Relaxed structures: Cmce Ga(001) on Fm-3m Cu(111)

1 cell of Ga(001) on 3 of Cu(111), with [110] along [1-21]; the film is strained by +0.1% and −2.1% in the plane and +1.5% along its normal. The learned potential PET-MAD placed the film on the substrate, for up to three pairs of terminations. DFT then relaxed up to 6 Å on each side of the interface, with the rest of the substrate held and the rest of the film rigid, and the same atoms of each slab alone.

The interface (Cu18Ga12), relaxed in r2SCAN+rVV10:
30
Lattice="0 4.3716 0 -3.7859 -2.1858 0 0 0 38.4" pbc="T T F"
Cu -3.785 0.724 7.369
Cu -1.261 0.724 7.369
Cu -2.523 2.909 7.369
Cu -2.524 1.452 9.397
Cu 0 1.452 9.397
Cu -1.262 3.638 9.397
Cu -2.519 0.002 11.429
Cu -3.781 2.188 11.429
Cu -1.257 2.188 11.429
Cu -3.779 0.726 13.476
Cu -1.246 0.733 13.476
Cu -2.511 2.916 13.471
Cu -3.767 -0.726 15.521
Cu -2.515 1.461 15.506
Cu -1.255 3.644 15.527
Cu -0.005 0.003 17.544
Cu -1.262 2.198 17.549
Cu -2.513 0.02 17.583
Ga -3.771 -0.773 19.615
Ga -2.575 1.446 19.679
Ga -1.226 2.38 21.725
Ga -2.406 0.083 22.258
Ga -0.408 1.131 23.937
Ga -3.026 1.276 24.701
Ga -1.134 2.369 26.233
Ga -2.302 0.044 26.942
Ga -0.445 1.276 28.61
Ga -3.02 1.388 29.157
Ga -2.745 -0.38 31.189
Ga -1.416 1.88 31.177

The strained slab of Cmce Ga(001) alone (Ga12), relaxed in r2SCAN+rVV10:
12
Lattice="0 4.3716 0 -3.7859 -2.1858 0 0 0 25.6" pbc="T T F"
Ga -0.814 0.717 7.01
Ga -3.298 0.785 7.093
Ga -1.188 2.475 9.058
Ga -2.34 0.169 9.644
Ga -0.351 1.137 11.257
Ga -2.994 1.282 12.032
Ga -1.102 2.375 13.564
Ga -2.27 0.05 14.273
Ga -0.413 1.282 15.941
Ga -2.988 1.393 16.488
Ga -2.713 -0.374 18.52
Ga -1.385 1.886 18.508
